Relaxed surfaces of Tm3RhGe2 (Pnma)

Miller indices refer to the conventional cell with roughly a = 11.6 Å, b = 4.2 Å, c = 11.1 Å. A slab's termination, or an adsorbate's site, needn't be the most stable one. Unless it was free, the lattice is the bulk crystal's, which may come from another functional.

A (212) slab (32 Ge, 16 Rh and 48 Tm atoms, net moment 2.7 μB), relaxed in r2SCAN:
96
Lattice="13.7878 0 0 4.9744 13.262 0 0 0 27.4685" pbc="T T F"
Ge 5.828 11.129 7.687
Tm 16.89 11.264 8.518
Tm 16.112 7.149 8.745
Rh 8.586 8.632 8.843
Rh 14.264 5.332 8.927
Ge 8.957 3.535 9.047
Ge 3.926 0.894 9.135
Tm 5.794 8.586 9.112
Tm 1.019 0.455 9.195
Tm 11.415 5.131 9.165
Ge 13.251 7.606 9.23
Tm 6.121 2.861 9.297
Ge 13.56 2.998 9.644
Ge 4.841 5.636 9.675
Tm 7.979 11.268 9.66
Tm 11.002 1.601 9.81
Tm 2.618 3.759 9.832
Tm 8.1 6.168 9.938
Ge 14.529 12.317 9.86
Rh 8.244 1.24 10.095
Rh 5.132 11.24 10.217
Tm 11.392 12.591 10.175
Tm 10.752 8.517 10.507
Ge 17.116 9.303 10.502
Tm 14.261 9.656 11.091
Ge 7.931 8.826 11.24
Rh 11.789 3.757 11.519
Tm 13.688 5.704 11.516
Rh 6.095 6.987 11.526
Ge 6.542 1.842 11.939
Ge 10.579 6.011 11.92
Tm 3.666 1.089 12.021
Tm 17 12.122 11.966
Ge 6.294 12.631 12.015
Tm 8.935 3.439 12.056
Tm 3.265 6.822 12.089
Tm 13.935 2.188 12.543
Ge 11.846 10.566 12.479
Tm 5.534 4.52 12.598
Tm 5.459 9.724 12.576
Tm 13.608 13.138 12.608
Ge 11.124 1.506 12.732
Ge 2.506 3.929 12.679
Rh 10.751 12.82 12.904
Rh 16.399 9.629 12.995
Tm 8.831 10.823 13.188
Ge 14.629 7.774 13.4
Tm 8.284 6.945 13.47
Tm 11.83 8.009 13.999
Ge 5.485 7.179 14.068
Tm 11.283 4.13 14.281
Rh 3.715 5.325 14.474
Rh 9.363 2.133 14.564
Ge 4.016 0.185 14.737
Ge 17.608 11.024 14.79
Tm 6.506 1.816 14.861
Tm 14.655 5.23 14.892
Tm 14.58 10.433 14.871
Tm 6.179 12.766 14.926
Ge 8.268 4.388 14.99
Tm 11.473 0.603 15.447
Tm 3.061 8.131 15.379
Tm 11.179 11.515 15.412
Ge 13.82 2.322 15.453
Tm 3.114 2.832 15.503
Ge 9.535 8.942 15.549
Ge 13.572 13.112 15.529
Rh 14.019 7.967 15.942
Rh 8.325 11.196 15.95
Tm 6.426 9.249 15.953
Ge 12.183 6.128 16.229
Tm 5.853 5.298 16.377
Ge 2.997 5.65 16.966
Tm 9.362 6.436 16.961
Tm 8.722 2.363 17.294
Rh 14.982 3.714 17.252
Rh 6.896 0.452 17.373
Tm 12.014 8.786 17.531
Ge 5.585 2.637 17.609
Tm 17.496 11.195 17.637
Tm 4.138 0.091 17.658
Tm 12.135 3.686 17.808
Ge 15.273 9.317 17.793
Ge 6.554 11.955 17.824
Ge 6.863 7.348 18.239
Tm 13.993 12.093 18.171
Ge 11.213 0.798 18.334
Tm 14.12 1.236 18.273
Tm 8.699 9.823 18.303
Tm 14.32 6.368 18.357
Ge 11.157 11.418 18.422
Rh 5.85 9.621 18.542
Rh 11.528 6.321 18.626
Tm 4.002 7.804 18.723
Tm 3.224 3.689 18.95
Ge 14.286 3.825 19.782

A (302) slab (32 Ge, 16 Rh and 48 Tm atoms, net moment 3.6 μB), relaxed in r2SCAN with the first 36 atoms held:
96
Lattice="4.1408 0 0 0 40.2716 0 0 0 29.2725" pbc="T T F"
Tm 3.106 21.431 12.186
Tm 3.106 4.497 12.302
Rh 3.106 30.12 12.597
Rh 3.106 40.262 12.649
Ge 3.106 7.464 12.725
Ge 1.035 11.55 12.89
Ge 3.106 24.659 13.237
Ge 1.035 28.745 13.402
Rh 1.035 6.09 13.53
Rh 1.035 36.219 13.478
Tm 1.035 31.712 13.825
Tm 1.035 14.778 13.941
Ge 1.035 39.987 14.217
Tm 1.035 8.783 14.325
Ge 1.035 3.696 14.428
Tm 1.035 18.925 14.377
Tm 3.106 34.624 14.358
Tm 3.106 37.925 14.542
Tm 1.035 22.946 14.73
Ge 3.106 16.904 14.844
Tm 3.106 1.675 14.896
Tm 3.106 11.816 14.947
Tm 1.035 26.247 14.915
Ge 3.106 20.885 15.055
Tm 3.106 5.822 15.332
Tm 3.106 29.159 15.447
Rh 3.106 14.51 15.742
Rh 3.106 24.652 15.794
Ge 3.106 32.126 15.871
Ge 1.035 36.212 16.035
Ge 3.106 9.049 16.383
Ge 1.035 13.136 16.547
Rh 1.035 20.609 16.624
Rh 1.035 30.752 16.675
Tm 1.035 16.102 16.971
Tm 1.035 39.44 17.086
Tm 1.035 5.935 7.745
Tm 1.035 9.888 8.245
Tm 1.035 13.923 8.487
Ge 3.106 7.937 8.606
Ge 3.106 11.915 8.696
Tm 3.106 2.813 8.821
Tm 1.035 17.259 8.864
Tm 3.106 20.182 9.179
Rh 3.106 5.505 9.442
Rh 3.106 15.635 9.418
Ge 3.106 23.061 9.745
Ge 1.035 27.448 10.08
Ge 3.106 0.36 10.226
Ge 1.035 4.146 10.205
Rh 1.035 21.731 10.17
Rh 1.035 11.59 10.311
Tm 1.035 7.11 10.712
Tm 1.035 30.306 10.836
Ge 1.035 15.343 11.096
Tm 1.035 24.543 11.092
Ge 1.035 19.351 11.236
Tm 3.106 10.004 11.253
Tm 3.106 13.298 11.367
Tm 1.035 34.503 11.392
Tm 1.035 38.578 11.499
Tm 3.106 17.289 11.748
Ge 3.106 32.495 11.716
Tm 1.035 1.679 11.869
Tm 3.106 27.404 11.93
Ge 3.106 36.528 11.875
Tm 1.035 33.467 17.342
Tm 3.106 18.92 17.403
Ge 1.035 24.343 17.397
Tm 1.035 3.31 17.525
Ge 1.035 28.376 17.557
Tm 3.106 22.293 17.773
Tm 1.035 7.301 17.905
Tm 3.106 26.368 17.88
Ge 3.106 1.248 18.037
Tm 1.035 10.595 18.02
Ge 3.106 5.256 18.177
Tm 3.106 36.329 18.18
Tm 3.106 30.565 18.437
Tm 3.106 13.49 18.56
Rh 3.106 9.009 18.962
Ge 1.035 20.24 19.046
Ge 3.106 16.453 19.068
Rh 3.106 39.14 19.103
Ge 3.106 33.423 19.192
Ge 1.035 37.81 19.528
Rh 1.035 15.094 19.83
Rh 1.035 4.964 19.854
Tm 1.035 0.417 20.093
Tm 3.106 3.34 20.409
Tm 1.035 17.787 20.452
Ge 1.035 8.684 20.576
Ge 1.035 12.662 20.666
Tm 3.106 6.677 20.785
Tm 3.106 10.712 21.028
Tm 3.106 14.665 21.527

A (311) slab (32 Ge, 16 Rh and 48 Tm atoms, net moment 5.1 μB), relaxed in r2SCAN:
96
Lattice="11.7756 0 0 4.3684 16.3485 0 0 0 26.2583" pbc="T T F"
Rh 5.302 3.245 7.885
Ge 2.136 5.151 7.923
Tm 5.548 0.639 8.281
Rh 14.144 14.832 8.529
Ge 6.607 15.936 8.548
Tm 11.202 0.746 8.606
Tm 4.804 13.736 8.585
Tm 2.698 2.504 8.683
Ge 10.794 7.57 8.718
Ge 14.06 12.301 8.742
Tm 11.832 10.361 8.954
Tm 7.753 3.226 9.09
Ge 9.349 11.901 9.072
Tm 11.32 4.812 9.178
Ge 8.376 0.433 9.403
Tm 11.554 13.804 9.4
Tm 4.549 5.433 9.544
Ge 4.894 8.362 9.544
Tm 7.853 7.072 9.65
Rh 9.323 9.355 9.644
Tm 6.839 10.558 9.741
Tm 13.741 7.392 9.873
Rh 3.906 0.528 10.326
Ge 5.255 2.7 10.306
Tm 8.133 14.098 10.448
Rh 1.949 4.735 10.531
Ge 12.331 2.482 10.673
Tm 3.502 10.751 10.97
Rh 12.792 12.096 11.087
Tm 14.25 14.49 11.148
Ge 5.463 12.928 11.205
Ge 9.204 4.775 11.278
Tm 5.652 16.047 11.411
Tm 10.512 7.55 11.634
Ge 12.707 9.534 11.611
Tm 6.446 0.355 11.66
Tm 9.775 1.965 11.921
Ge 8.062 9.143 11.863
Tm 10.166 11.208 11.89
Tm 3.092 2.704 12.28
Tm 6.336 4.328 12.448
Ge 3.359 5.756 12.396
Rh 7.849 6.621 12.414
Tm 5.376 7.883 12.374
Ge 11.524 13.964 12.354
Tm 12.225 4.645 12.799
Ge 8.234 16.225 12.864
Rh 6.922 13.991 13.007
Rh 12.261 1.966 13.251
Ge 15.318 16.081 13.394
Tm 6.958 11.312 13.459
Rh 11.333 9.336 13.844
Tm 12.846 11.63 13.81
Ge 7.659 1.994 13.904
Tm 13.806 8.074 13.885
Ge 4.048 10.201 13.862
Tm 4.315 13.253 13.978
Tm 9.408 13.992 14.337
Tm 9.017 4.749 14.368
Ge 11.121 6.814 14.395
Ge 6.476 6.423 14.647
Tm 8.671 8.407 14.624
Tm 12.737 15.602 14.598
Tm 6.123 16.259 14.848
Ge 9.979 11.182 14.981
Tm 4.933 1.467 15.11
Ge 1.944 3.029 15.053
Rh 6.391 3.861 15.171
Tm 3.905 5.206 15.288
Ge 6.852 13.475 15.585
Rh 5.458 11.222 15.727
Tm 11.05 1.859 15.81
Rh 15.277 15.43 15.933
Ge 13.928 13.257 15.952
Tm 5.442 8.566 16.385
Tm 12.344 5.399 16.517
Rh 9.86 6.602 16.614
Tm 11.33 8.885 16.609
Ge 2.513 7.595 16.714
Tm 2.858 10.524 16.715
Tm 7.629 2.153 16.858
Ge 10.807 15.524 16.856
Tm 7.862 11.145 17.081
Ge 9.834 4.057 17.186
Tm 11.43 12.731 17.168
Tm 7.351 5.596 17.304
Ge 5.123 3.656 17.516
Ge 8.389 8.387 17.54
Tm 4.709 13.453 17.575
Ge 0.8 0.021 17.71
Rh 5.038 1.125 17.729
Tm 2.603 2.222 17.674
Tm 7.98 15.211 17.653
Tm 13.635 15.318 17.977
Ge 5.271 10.806 18.336
Rh 13.881 12.712 18.374

A (310) slab (32 Ge, 16 Rh and 48 Tm atoms, net moment 3.5 μB), relaxed in r2SCAN:
96
Lattice="11.0235 0 0 0 16.9221 0 0 0 27.6115" pbc="T T F"
Ge 0.335 16.108 7.841
Tm 0.54 2.097 8.135
Tm 1.445 13.545 8.189
Tm 3.269 16.558 8.513
Rh 4.029 14.024 8.683
Ge 3.422 11.53 8.788
Ge 8.896 2.925 8.883
Rh 9.631 0.533 9.172
Ge 5.172 6.232 9.238
Tm 4.935 9.142 9.359
Tm 8.849 14.948 9.416
Tm 4.054 3.64 9.5
Tm 2.289 6.6 9.916
Ge 5.654 15.543 9.929
Tm 6.922 1.236 9.959
Rh 1.359 4.048 9.989
Tm 5.996 12.429 10.035
Ge 7.628 10.011 10.177
Ge 2.225 1.63 10.405
Tm 7.751 4.963 10.636
Rh 6.883 7.556 10.568
Ge 0.14 13.183 10.604
Tm 1.436 10.637 10.779
Tm 0.617 16.148 10.796
Tm 3.257 13.79 11.205
Tm 9.527 8.175 11.34
Tm 10.445 2.557 11.377
Ge 10.971 5.649 11.423
Rh 4.019 11.08 11.383
Ge 8.922 0.098 11.616
Ge 3.311 8.589 11.736
Ge 5.493 3.115 11.89
Tm 8.901 11.836 12.039
Rh 9.545 14.574 12.012
Tm 4.154 0.518 12.19
Tm 4.926 6.105 12.162
Tm 2.271 3.826 12.559
Tm 6.888 15.04 12.573
Tm 6.076 9.501 12.693
Rh 1.511 1.199 12.876
Ge 7.588 6.997 12.991
Ge 5.435 12.549 12.964
Ge 11.021 9.994 13.237
Ge 2.145 15.616 13.204
Rh 7.02 4.496 13.379
Tm 0.573 13.038 13.526
Tm 7.743 1.889 13.596
Tm 1.386 7.441 13.583
Tm 9.637 5.124 14.028
Tm 3.28 10.676 14.016
Tm 10.451 16.45 14.085
Rh 4.004 8.069 14.232
Ge 0.002 2.572 14.374
Ge 8.879 13.871 14.408
Ge 5.588 0.017 14.647
Ge 3.436 5.568 14.621
Rh 9.513 11.367 14.736
Tm 4.948 3.064 14.918
Tm 4.135 14.448 15.039
Tm 8.753 8.74 15.053
Tm 6.098 6.46 15.45
Tm 6.869 12.047 15.421
Tm 2.123 0.729 15.573
Rh 1.479 14.914 15.6
Ge 5.531 9.451 15.721
Ge 7.713 3.977 15.875
Ge 2.102 12.468 15.995
Rh 7.005 1.486 16.228
Ge 0.052 6.916 16.188
Tm 0.578 10.008 16.234
Tm 1.496 4.39 16.271
Tm 7.766 15.697 16.406
Tm 9.587 1.929 16.833
Tm 10.407 13.34 16.816
Rh 4.14 5.009 17.044
Tm 3.273 7.603 16.975
Ge 10.884 16.304 17.008
Ge 8.798 10.936 17.206
Ge 3.396 2.555 17.434
Tm 5.027 0.136 17.577
Rh 9.665 8.518 17.623
Tm 8.735 5.965 17.695
Tm 4.102 11.33 17.653
Ge 5.37 13.945 17.683
Tm 6.97 8.926 18.112
Tm 2.175 14.54 18.196
Tm 6.089 3.423 18.253
Ge 5.851 6.333 18.374
Rh 1.393 12.032 18.44
Ge 2.128 9.64 18.728
Ge 7.602 1.035 18.824
Rh 6.994 15.464 18.929
Tm 7.755 12.929 19.099
Tm 9.578 15.942 19.423
Tm 10.483 10.469 19.477
Ge 10.689 13.38 19.771

A (201) slab (24 Ge, 12 Rh and 36 Tm atoms, net moment 4.9 μB), relaxed in r2SCAN:
72
Lattice="4.1408 0 0 0 24.8617 0 0 0 29.2713" pbc="T T F"
Tm 3.106 21.107 7.925
Ge 1.035 3.579 8.039
Tm 1.035 14.754 8.022
Tm 1.035 18.131 7.967
Ge 3.106 24.022 8.214
Tm 1.035 10.675 8.333
Tm 1.035 6.508 8.424
Ge 3.106 12.778 8.497
Rh 3.106 16.583 8.714
Rh 1.035 22.747 8.739
Ge 3.106 8.759 8.942
Tm 1.035 0.818 9.345
Tm 3.106 3.811 9.886
Rh 1.035 12.664 10.135
Ge 1.035 20.51 10.071
Rh 3.106 6.572 10.233
Ge 1.035 16.519 10.416
Tm 3.106 18.534 10.82
Tm 3.106 22.617 10.817
Tm 3.106 14.524 10.94
Ge 1.035 5.36 11.209
Tm 1.035 8.329 11.176
Tm 3.106 11.247 11.313
Ge 3.106 1.183 11.435
Ge 1.035 13.037 12.688
Tm 1.035 2.971 12.929
Tm 1.035 24.546 13.115
Tm 3.106 5.964 13.177
Ge 3.106 8.982 13.167
Tm 1.035 20.538 13.249
Tm 1.035 16.314 13.308
Ge 3.106 22.55 13.697
Ge 3.106 18.571 13.913
Rh 3.106 1.505 13.987
Rh 1.035 7.693 14.138
Tm 1.035 10.475 14.568
Tm 3.106 13.54 14.703
Rh 3.106 16.323 15.133
Rh 1.035 22.511 15.284
Ge 1.035 5.445 15.358
Ge 1.035 1.466 15.574
Tm 3.106 3.477 16.022
Tm 3.106 7.701 15.964
Ge 1.035 15.033 16.104
Tm 1.035 18.052 16.094
Tm 3.106 24.332 16.156
Tm 3.106 21.044 16.342
Ge 3.106 10.978 16.584
Ge 1.035 22.833 17.836
Tm 1.035 12.768 17.958
Tm 3.106 15.686 18.095
Ge 3.106 18.656 18.063
Tm 1.035 9.491 18.331
Tm 1.035 1.398 18.455
Tm 1.035 5.481 18.452
Ge 3.106 7.497 18.856
Rh 1.035 17.444 19.038
Rh 3.106 11.351 19.136
Ge 3.106 3.506 19.2
Tm 1.035 20.205 19.385
Tm 3.106 23.198 19.926
Ge 1.035 15.256 20.329
Rh 3.106 1.268 20.532
Rh 1.035 7.432 20.557
Ge 1.035 11.237 20.774
Tm 3.106 17.507 20.847
Tm 3.106 13.34 20.938
Ge 1.035 24.855 21.058
Tm 3.106 9.262 21.25
Ge 3.106 20.436 21.232
Tm 1.035 2.908 21.346
Tm 3.106 5.885 21.304

A (302) slab (32 Ge, 16 Rh and 48 Tm atoms, net moment 3.8 μB), relaxed in r2SCAN:
96
Lattice="4.1408 0 0 0 40.2716 0 0 0 30.6789" pbc="T T F"
Ge 3.106 0.718 8.033
Tm 1.035 30.756 8.354
Tm 1.035 34.72 8.937
Tm 1.035 38.821 9.132
Ge 3.106 32.735 9.265
Tm 3.106 27.567 9.378
Ge 3.106 36.73 9.422
Tm 1.035 1.833 9.752
Tm 3.106 4.664 10.001
Rh 3.106 30.281 10.031
Rh 3.106 0.139 10.417
Ge 3.106 7.494 10.7
Ge 3.106 25.069 10.707
Ge 1.035 28.887 10.756
Rh 1.035 6.111 11.006
Rh 1.035 36.372 11.026
Tm 1.035 31.847 11.347
Tm 1.035 14.843 11.576
Tm 1.035 18.833 11.92
Tm 1.035 22.969 11.915
Tm 3.106 34.751 11.93
Ge 1.035 40.071 11.968
Ge 1.035 3.792 12.121
Tm 3.106 38.027 12.13
Tm 1.035 8.722 12.215
Ge 3.106 20.879 12.269
Ge 3.106 16.876 12.407
Tm 1.035 26.366 12.376
Tm 3.106 1.737 12.703
Tm 3.106 11.668 12.801
Tm 3.106 29.238 12.847
Tm 3.106 5.761 13.128
Rh 3.106 24.626 13.118
Rh 3.106 14.439 13.239
Ge 3.106 32.183 13.384
Ge 1.035 36.264 13.603
Rh 1.035 20.626 13.878
Ge 1.035 13.111 14.128
Rh 1.035 30.763 14.142
Ge 3.106 9.015 14.228
Tm 1.035 16.076 14.516
Ge 1.035 24.356 14.672
Tm 1.035 39.436 14.761
Tm 3.106 19.034 14.877
Tm 3.106 22.326 14.915
Ge 1.035 28.33 14.927
Tm 1.035 33.46 14.998
Tm 1.035 3.379 15.269
Tm 3.106 26.273 15.41
Tm 3.106 36.464 15.681
Ge 3.106 1.322 15.752
Tm 1.035 7.325 15.764
Tm 1.035 10.618 15.802
Tm 3.106 30.487 15.918
Ge 3.106 5.295 16.006
Tm 3.106 13.576 16.162
Ge 1.035 20.637 16.45
Rh 3.106 39.16 16.537
Ge 3.106 16.541 16.551
Rh 3.106 9.026 16.801
Ge 3.106 33.66 17.075
Ge 1.035 37.74 17.295
Rh 1.035 15.213 17.44
Rh 1.035 5.026 17.561
Tm 1.035 23.891 17.551
Tm 1.035 0.414 17.832
Tm 1.035 17.983 17.878
Tm 1.035 27.915 17.976
Tm 3.106 3.286 18.303
Ge 1.035 12.776 18.272
Ge 1.035 8.772 18.41
Tm 3.106 20.93 18.464
Tm 1.035 31.897 18.549
Ge 3.106 25.86 18.558
Ge 3.106 29.853 18.711
Tm 1.035 35.172 18.748
Tm 3.106 6.683 18.763
Tm 3.106 10.819 18.759
Tm 3.106 14.809 19.103
Tm 3.106 38.077 19.332
Rh 3.106 23.541 19.673
Rh 3.106 33.552 19.653
Ge 3.106 0.765 19.923
Ge 1.035 4.583 19.972
Ge 1.035 22.158 19.979
Rh 1.035 29.513 20.262
Rh 1.035 39.643 20.648
Tm 1.035 24.988 20.678
Tm 3.106 27.818 20.927
Tm 1.035 2.085 21.301
Ge 1.035 33.194 21.257
Ge 1.035 37.189 21.414
Tm 3.106 31.102 21.547
Tm 3.106 35.203 21.742
Tm 3.106 39.168 22.325
Ge 1.035 28.934 22.646

A (100) slab (8 Ge, 4 Rh and 12 Tm atoms, net moment 3 μB), relaxed in r2SCAN:
24
Lattice="4.1408 0 0 0 11.0235 0 0 0 26.6925" pbc="T T F"
Ge 3.106 3.342 7.838
Tm 1.035 1.446 8.369
Rh 1.035 4.229 8.909
Tm 3.106 6.068 8.943
Ge 3.106 0.065 9.802
Tm 1.035 8.841 10.221
Tm 3.106 3.405 10.83
Ge 1.035 5.612 11.085
Rh 3.106 9.591 11.86
Tm 1.035 0.604 11.982
Tm 3.106 6.916 12.686
Ge 1.035 8.877 13.276
Ge 3.106 2.146 13.416
Tm 1.035 4.108 14.007
Tm 3.106 10.419 14.711
Rh 1.035 1.432 14.832
Ge 3.106 5.411 15.607
Tm 1.035 7.619 15.862
Tm 3.106 2.182 16.471
Ge 1.035 10.959 16.891
Tm 1.035 4.955 17.75
Rh 3.106 6.794 17.783
Tm 3.106 9.577 18.324
Ge 1.035 7.682 18.854

A (010) slab (24 Ge, 12 Rh and 36 Tm atoms, net moment 1.5 μB), relaxed in r2SCAN:
72
Lattice="11.0235 0 0 0 11.4908 0 0 0 25.6521" pbc="T T F"
Tm 2.674 2.805 7.47
Ge 2.109 5.7 7.52
Tm 2.838 8.551 7.47
Ge 3.403 11.445 7.52
Tm 5.993 1.192 7.82
Ge 10.89 2.069 7.77
Rh 9.67 4.28 7.765
Tm 7.058 5.198 7.822
Tm 10.542 6.938 7.82
Ge 5.645 7.815 7.77
Rh 6.865 10.025 7.765
Tm 9.477 10.943 7.822
Rh 3.934 1.592 9.569
Rh 1.578 7.337 9.569
Tm 1.358 0.497 9.657
Tm 8.721 2.641 9.72
Ge 5.6 3.537 9.656
Tm 0.605 4.332 9.739
Tm 4.153 6.243 9.657
Tm 7.814 8.386 9.72
Ge 10.936 9.283 9.656
Tm 4.906 10.078 9.739
Ge 8.958 5.664 9.786
Ge 7.577 11.41 9.786
Ge 3.413 0.083 11.718
Tm 3.27 3.133 11.747
Ge 2.098 5.828 11.718
Tm 2.241 8.878 11.747
Tm 6.073 1.383 11.822
Ge 11.002 2.137 11.805
Tm 6.925 5.116 11.838
Tm 10.462 7.129 11.822
Ge 5.533 7.883 11.805
Tm 9.61 10.862 11.838
Rh 9.565 4.257 11.852
Rh 6.97 10.002 11.852
Tm 1.413 0.629 13.814
Rh 4.054 1.489 13.8
Ge 5.49 3.608 13.847
Tm 0.561 4.362 13.83
Tm 4.098 6.374 13.814
Rh 1.458 7.234 13.8
Ge 0.022 9.353 13.847
Tm 4.95 10.108 13.83
Tm 8.782 2.612 13.905
Ge 8.925 5.663 13.934
Tm 7.753 8.358 13.905
Ge 7.61 11.408 13.934
Ge 3.446 0.081 15.866
Tm 6.117 1.413 15.913
Tm 3.209 3.105 15.932
Ge 2.066 5.827 15.866
Tm 10.418 7.158 15.913
Tm 2.302 8.85 15.932
Ge 0.088 2.208 15.996
Tm 6.87 5.248 15.995
Ge 5.424 7.953 15.996
Tm 9.665 10.994 15.995
Rh 9.446 4.154 16.083
Rh 7.09 9.899 16.083
Tm 1.547 0.548 17.83
Tm 0.481 4.553 17.832
Tm 3.965 6.293 17.83
Tm 5.03 10.299 17.832
Rh 4.159 1.466 17.887
Ge 5.378 3.676 17.883
Rh 1.353 7.211 17.887
Ge 0.133 9.422 17.883
Ge 7.621 0.046 18.132
Ge 8.914 5.791 18.132
Tm 8.186 2.94 18.183
Tm 8.35 8.685 18.183

A (311) slab (32 Ge, 16 Rh and 48 Tm atoms, net moment 4.8 μB), relaxed in r2SCAN with the first 37 atoms held:
96
Lattice="11.7756 0 0 4.3684 16.3485 0 0 0 26.0264" pbc="T T F"
Tm 8.341 14.086 10.944
Tm 3.464 10.831 11.337
Rh 12.744 12.12 11.307
Tm 14.228 14.443 11.306
Ge 9.255 4.753 11.428
Ge 5.496 12.942 11.413
Tm 5.704 16.009 11.481
Tm 6.439 0.421 11.831
Tm 10.503 7.542 11.77
Ge 12.642 9.558 11.807
Tm 9.831 1.945 12.04
Ge 7.997 9.157 12.065
Tm 10.136 11.173 12.102
Tm 3.159 2.706 12.391
Ge 11.383 13.961 12.444
Ge 3.368 5.772 12.459
Tm 5.4 7.883 12.535
Tm 6.41 4.271 12.566
Rh 7.895 6.595 12.565
Tm 12.298 4.628 12.927
Ge 8.21 16.284 13.099
Rh 0.551 1.9 13.328
Rh 6.856 14.057 13.268
Ge 15.341 16.021 13.497
Tm 6.885 11.329 13.669
Rh 11.288 9.362 14.032
Tm 12.772 11.686 14.03
Tm 13.783 8.074 14.062
Ge 4.039 10.185 14.137
Ge 7.799 1.996 14.152
Tm 4.248 13.251 14.205
Tm 9.047 4.784 14.494
Ge 11.186 6.8 14.531
Tm 9.351 14.012 14.556
Ge 6.541 6.399 14.789
Tm 8.68 8.416 14.826
Tm 12.744 15.536 14.765
Ge 6.703 5.375 7.642
Rh 4.697 6.694 7.891
Rh 5.019 3.659 8.02
Ge 2.862 5.149 8.045
Tm 5.475 0.735 8.377
Tm 11.197 0.729 8.695
Rh 14.2 14.84 8.715
Ge 6.755 15.841 8.667
Tm 2.606 2.383 8.816
Tm 4.861 13.703 8.778
Ge 10.958 7.624 8.885
Ge 14.087 12.298 8.96
Tm 11.887 10.383 9.102
Tm 7.852 3.245 9.219
Ge 9.401 11.913 9.294
Tm 11.359 4.826 9.371
Ge 8.361 0.423 9.513
Tm 11.567 13.85 9.493
Tm 7.934 7.112 9.684
Ge 4.979 8.437 9.671
Rh 9.4 9.362 9.856
Tm 6.905 10.651 9.945
Tm 4.895 5.486 10.076
Tm 2.098 7.398 10.073
Ge 5.284 2.694 10.364
Rh 3.915 0.515 10.522
Rh 1.999 4.695 10.496
Ge 12.349 2.471 10.8
Tm 6.114 16.263 15.067
Ge 1.93 3.008 15.184
Ge 9.923 11.192 15.173
Tm 4.954 1.505 15.268
Rh 6.402 3.874 15.306
Tm 3.927 5.163 15.375
Tm 10.965 1.823 15.848
Ge 6.841 13.47 15.803
Rh 15.313 15.352 16.014
Rh 5.391 11.236 16.136
Tm 5.438 8.524 16.431
Ge 13.892 13.193 16.417
Tm 12.364 5.377 16.657
Rh 9.868 6.619 16.759
Tm 11.319 8.867 16.791
Tm 2.823 10.433 16.758
Ge 2.565 7.57 16.889
Tm 7.639 2.162 17.064
Ge 10.836 15.535 17.052
Tm 7.877 11.13 17.228
Ge 9.857 4.075 17.307
Tm 11.266 12.744 17.261
Tm 7.355 5.599 17.484
Ge 5.119 3.672 17.678
Ge 8.332 8.365 17.74
Tm 4.774 13.442 17.69
Tm 2.581 2.209 17.807
Rh 5.02 1.13 17.868
Tm 8.028 15.193 17.863
Ge 5.103 16.338 17.938
Tm 13.843 15.664 18.03
